Relaxed crystal structures

V3GaN (Cmcm), relaxed in r2SCAN:
{"group": "Cmcm", "cell": {"a": 2.972, "b": 10.166, "c": 7.836}, "sites": [["V", "4c", 0, 0.0327, 0.25], ["V", "8f", 0, 0.3737, 0.0463], ["Ga", "4c", 0, 0.741, 0.25], ["N", "4a", 0, 0, 0]]}

V3GaN (Cmcm), no spin, relaxed in r2SCAN:
{"group": "Cmcm", "cell": {"a": 2.964, "b": 10.137, "c": 7.822}, "sites": [["V", "4c", 0, 0.0337, 0.25], ["V", "8f", 0, 0.3736, 0.0451], ["Ga", "4c", 0, 0.7416, 0.25], ["N", "4a", 0, 0, 0]]}

Sc3ZrN4 (Cmmm), relaxed in r2SCAN:
{"group": "Cmmm", "cell": {"a": 6.39, "b": 9.029, "c": 3.197}, "sites": [["Sc", "2a", 0, 0, 0], ["Sc", "4f", 0.25, 0.25, 0.5], ["Zr", "2b", 0.5, 0, 0], ["N", "4h", 0.251, 0, 0.5], ["N", "4i", 0, 0.2512, 0]]}

Y3Zr2N4 (P-3m1), relaxed in r2SCAN:
{"group": "P-3m1", "cell": {"a": 3.36, "c": 14.007}, "sites": [["Y", "1a", 0, 0, 0], ["Y", "2d", "1/3", "2/3", 0.3855], ["Zr", "2d", "1/3", "2/3", 0.8038], ["N", "2c", 0, 0, 0.2846], ["N", "2d", "1/3", "2/3", 0.1032]]}

Y3Zr2N4 (C2/m), relaxed in r2SCAN:
{"group": "C2/m", "cell": {"a": 11.405, "b": 3.414, "c": 8.382, "beta": 122.41}, "sites": [["Y", "2c", 0, 0, 0.5], ["Y", "4i", 0.1939, 0, 0.2929], ["Zr", "4i", 0.6117, 0, 0.8867], ["N", "4i", 0.2026, 0, 0.8117], ["N", "4i", 0.4075, 0, 0.6112]]}

Zr3IrN (Cmcm), relaxed in r2SCAN:
{"group": "Cmcm", "cell": {"a": 3.302, "b": 11.561, "c": 8.875}, "sites": [["Zr", "4c", 0, 0.0568, 0.25], ["Zr", "8f", 0, 0.3699, 0.0582], ["Ir", "4c", 0, 0.7464, 0.25], ["N", "4a", 0, 0, 0]]}

HfZr4N (C2/c), relaxed in r2SCAN:
{"group": "C2/c", "cell": {"a": 14.256, "b": 5.655, "c": 6.122, "beta": 104.21}, "sites": [["Hf", "4e", 0, 0.0834, 0.25], ["Zr", "8f", 0.1019, 0.4111, 0.952], ["Zr", "8f", 0.2033, 0.0747, 0.6575], ["N", "4c", 0.25, 0.25, 0]]}

HfZr4N (P63/mmc), relaxed in r2SCAN:
{"group": "P6_3/mmc", "cell": {"a": 3.25, "c": 25.927}, "sites": [["Hf", "2c", "1/3", "2/3", 0.25], ["Zr", "4f", "1/3", "2/3", 0.0498], ["Zr", "4f", "1/3", "2/3", 0.6527], ["N", "2a", 0, 0, 0]]}

Zr (P63/mmc), no spin, relaxed in r2SCAN:
{"group": "P6_3/mmc", "cell": {"a": 3.246, "c": 5.153}, "sites": [["Zr", "2c", "1/3", "2/3", 0.25]]}
